Relaxed structures: R-3m LiCoO2(10-14) on F-43m GaAs(100)

2 cells of LiCoO2(10-14) on 2 of GaAs(100), with [20-2-1] along [001]; the film is strained by +0.8% and +0.1% in the plane and −0.1% along its normal. The learned potential PET-MAD placed the film on the substrate, for up to three pairs of terminations. DFT then relaxed up to 6 Å on each side of the interface, with the rest of the substrate held and the rest of the film rigid, and the same atoms of each slab alone.

The interface (16 As, 18 Co, 16 Ga, 18 Li and 36 O atoms), relaxed in r2SCAN+rVV10:
104
Lattice="3.9949 3.9949 0 -3.9949 3.9949 0 0 0 51.84" pbc="T T F"
Ga -3.994 3.994 6.612
As -0.006 2.286 6.707
As -0.003 5.702 6.707
Ga 1.994 1.995 8.215
Ga 1.993 5.991 8.214
As -2 3.992 9.662
As 1.999 3.991 9.661
Ga 0 0 11.07
Ga 0 3.995 11.07
As 0 1.998 12.482
As 0 5.992 12.482
Ga -1.998 1.998 13.895
Ga 1.998 1.998 13.895
As -1.998 3.995 15.307
As 1.997 3.995 15.307
Ga 0 0 16.719
Ga 0 3.995 16.719
As 0 1.998 18.132
As 0 5.992 18.132
Ga -1.998 1.998 19.544
Ga 1.998 1.998 19.544
As -1.998 3.995 20.957
As 1.997 3.995 20.957
Ga -0.005 0.008 22.382
Ga 0.004 3.999 22.352
As -0.006 2.027 23.776
As -0.024 5.978 23.77
Ga 1.985 2.036 25.216
Ga 1.977 5.968 25.174
As 2.374 4.032 26.602
As -2.163 3.981 26.679
Ga 0.123 3.966 27.231
O -0.16 3.887 29.136
O 1.778 1.873 29.249
Co -2.124 3.971 29.197
Co -0.077 1.938 29.321
Li 1.968 3.928 29.328
O -0.003 0.061 29.426
O -2.015 2.049 29.372
Li -0.168 6.024 29.37
O -0.164 1.931 31.172
O -2.128 3.919 31.177
Li 1.939 1.986 31.259
Li -0.071 4.018 31.264
Co 3.948 4.014 31.297
Co 1.938 6.01 31.267
O 2.027 4.092 31.366
O 0.03 6.099 31.366
O 3.867 3.941 33.212
O 1.87 5.938 33.198
Li -0.054 2.022 33.304
O 2.034 2.109 33.342
Li -2.043 4.016 33.266
Co 1.952 4.024 33.269
O 0.038 4.105 33.341
Co -0.045 6.021 33.271
O 1.88 3.954 35.176
O -0.117 5.951 35.176
Li -0.033 0.04 35.251
Li -2.03 2.037 35.251
Co 1.964 2.037 35.252
O 0.051 2.118 35.327
Co -0.033 4.035 35.252
O -1.946 4.116 35.327
Co -0.021 2.049 37.238
O 1.893 1.968 37.163
Co -2.019 4.047 37.238
O -0.105 3.966 37.163
Li 1.977 4.047 37.237
Li -0.02 6.045 37.237
O 0.064 0.133 37.313
O -1.934 2.131 37.313
O -0.093 1.981 39.149
O -2.09 3.978 39.149
Co -0.009 0.064 39.224
Co -2.006 2.062 39.224
Li 1.99 2.062 39.223
Li -0.008 4.059 39.223
O 2.073 4.14 39.3
O 0.076 6.138 39.3
O 3.915 3.991 41.135
O 1.917 5.988 41.135
Li 0.004 2.074 41.209
Li -1.993 4.072 41.209
Co 2.001 4.072 41.21
Co 0.004 6.069 41.21
O 2.086 2.155 41.286
O 0.088 4.153 41.286
O 1.932 4.001 43.118
O -0.066 5.998 43.118
Li -0.009 0.063 43.236
Li -2.006 2.061 43.236
Co 2.023 2.096 43.209
Co 0.026 4.093 43.209
O 0.121 2.191 43.31
O -1.876 4.189 43.31
O 1.95 2.022 45.125
Co 0.018 2.089 45.135
O -0.047 4.019 45.125
Co -1.98 4.087 45.135
O 0.143 0.215 45.235
O -1.855 2.212 45.235
Li 2.079 4.144 45.236
Li 0.082 6.141 45.236

The strained slab of R-3m LiCoO2(10-14) alone (18 Co, 18 Li and 36 O atoms), relaxed in r2SCAN+rVV10:
72
Lattice="3.9949 3.9949 0 -3.9949 3.9949 0 0 0 30.24" pbc="T T F"
O 1.826 1.904 7.13
O -0.172 3.902 7.13
Co -0.042 2.034 7.232
Co -2.039 4.032 7.232
Li 1.887 3.964 7.152
Li -0.11 5.961 7.152
O 0.024 0.103 7.251
O -1.973 2.1 7.251
O -0.149 1.927 9.065
Li 1.97 2.049 9.127
O -2.146 3.925 9.065
Li -0.028 4.046 9.127
Co 3.941 4.019 9.156
O 2.033 4.109 9.244
Co 1.943 6.017 9.156
O 0.035 6.106 9.244
Co 1.96 4.037 11.148
O 3.874 3.953 11.076
Co -0.037 6.034 11.148
O 1.877 5.951 11.076
Li -0.04 2.036 11.168
O 2.043 2.122 11.222
Li -2.037 4.034 11.168
O 0.045 4.119 11.222
Li -0.023 0.055 13.132
Li -2.02 2.052 13.132
Co 1.974 2.052 13.132
Co -0.023 4.05 13.132
O 1.89 3.969 13.057
O -0.107 5.966 13.057
O 0.061 2.133 13.208
O -1.936 4.131 13.208
O 1.902 1.984 15.043
O -0.095 3.981 15.043
Co -0.011 2.064 15.118
Co -2.009 4.062 15.118
Li 1.987 4.062 15.118
Li -0.01 6.06 15.118
O 0.073 0.148 15.194
O -1.924 2.146 15.194
O -0.083 1.996 17.029
O -2.08 3.993 17.029
Co 0.001 0.079 17.104
Co -1.996 2.077 17.104
Li 1.999 2.077 17.104
Li 0.002 4.075 17.104
O 2.083 4.155 17.18
O 0.086 6.153 17.18
O 3.925 4.006 19.015
O 1.927 6.003 19.015
Li 0.014 2.089 19.09
Li -1.983 4.087 19.09
Co 2.011 4.087 19.09
Co 0.013 6.084 19.09
O 2.096 2.17 19.166
O 0.098 4.168 19.166
O 1.942 4.016 20.998
O -0.056 6.013 20.998
Li 0.001 0.078 21.116
Li -1.996 2.076 21.116
Co 2.033 2.111 21.089
Co 0.036 4.108 21.089
O 0.131 2.206 21.191
O -1.866 4.204 21.191
O 1.96 2.037 23.005
Co 0.028 2.104 23.015
O -0.037 4.035 23.005
Co -1.97 4.102 23.015
O 0.152 0.23 23.116
O -1.845 2.228 23.116
Li 2.089 4.159 23.116
Li 0.092 6.156 23.116

The interface (16 As, 18 Co, 16 Ga, 18 Li and 36 O atoms), relaxed in r2SCAN+rVV10:
104
Lattice="3.9949 3.9949 0 -3.9949 3.9949 0 0 0 53.76" pbc="T T F"
As 0.002 5.972 6.832
Ga -1.498 5.989 8.617
Ga 1.494 5.989 8.624
As -1.999 3.994 9.944
As 1.998 3.991 9.945
Ga 0 0.022 11.377
Ga -0.001 3.974 11.376
As 0 1.998 12.792
As 0 5.992 12.792
Ga -1.998 1.998 14.204
Ga 1.998 1.998 14.204
As -1.998 3.995 15.617
As 1.997 3.995 15.617
Ga 0 0 17.029
Ga 0 3.995 17.029
As 0 1.998 18.441
As 0 5.992 18.441
Ga -1.998 1.998 19.854
Ga 1.998 1.998 19.854
As -1.998 3.995 21.266
As 1.997 3.995 21.266
Ga 0 0 22.679
Ga 0 3.995 22.679
As -0.005 2.005 24.045
As -0.01 5.996 24.123
Ga -1.943 2.019 25.497
Ga 1.925 2.036 25.511
As -2.055 4.016 26.91
As 2.015 4.033 26.944
Ga -0.039 4.722 28.145
Ga 0.019 7.425 28.402
As -0.411 2 29.171
O 0.187 2.04 30.945
Co -1.763 2.111 31.023
O -1.853 4.019 30.954
Co -3.755 4.088 30.97
Li 0.202 4.164 31.137
O 2.308 4.185 31.136
Li -1.711 6.042 31.06
O 0.329 6.187 31.121
O -3.818 4.05 32.906
O -1.83 2.058 32.98
Li -1.759 4.122 33.001
Co 2.262 4.14 33.022
Co 0.261 6.141 33.02
Li 0.242 2.134 33.083
O 0.347 4.224 33.109
O -1.657 6.221 33.098
O 2.185 4.069 34.947
O 0.181 6.071 34.941
Li -1.738 2.158 35.016
Li -3.732 4.145 35.032
Co 0.27 4.158 35.013
Co -1.728 6.153 35.01
O 0.352 2.241 35.087
O -1.646 4.241 35.086
O 0.196 4.091 36.918
O -1.801 6.089 36.918
Co 0.28 2.175 36.993
Co -1.717 4.172 36.993
Li 2.278 4.173 36.993
Li 0.281 6.17 36.993
O -1.633 2.256 37.069
O -3.63 4.253 37.069
O 0.209 2.106 38.904
O -1.789 4.104 38.904
Co -1.705 2.187 38.98
Co -3.703 4.185 38.98
Li 0.293 4.185 38.979
Li -1.704 6.182 38.979
O 2.375 4.266 39.055
O 0.377 6.263 39.055
O -1.777 2.119 40.89
O -3.774 4.116 40.89
Li 0.306 2.2 40.965
Li -1.692 4.197 40.965
Co 2.302 4.197 40.966
O 0.389 4.278 41.041
Co 0.305 6.194 40.966
O -1.608 6.276 41.041
O 2.231 4.128 42.876
O 0.233 6.126 42.876
Li -1.68 2.212 42.951
O 0.402 2.293 43.027
Li -3.677 4.21 42.951
Co 0.317 4.209 42.952
O -1.596 4.29 43.027
Co -1.68 6.207 42.952
O 0.248 4.139 44.859
O -1.749 6.136 44.859
Co 0.339 2.233 44.95
Co -1.658 4.231 44.95
Li 2.302 4.196 44.978
Li 0.305 6.194 44.978
O -1.562 2.329 45.052
O -3.56 4.327 45.052
Co -1.666 2.227 46.876
O 0.266 2.16 46.867
Co -3.664 4.225 46.876
O -1.731 4.157 46.867
Li 0.395 4.282 46.977
O 2.454 4.348 46.977
Li -1.602 6.279 46.977
O 0.456 6.345 46.977
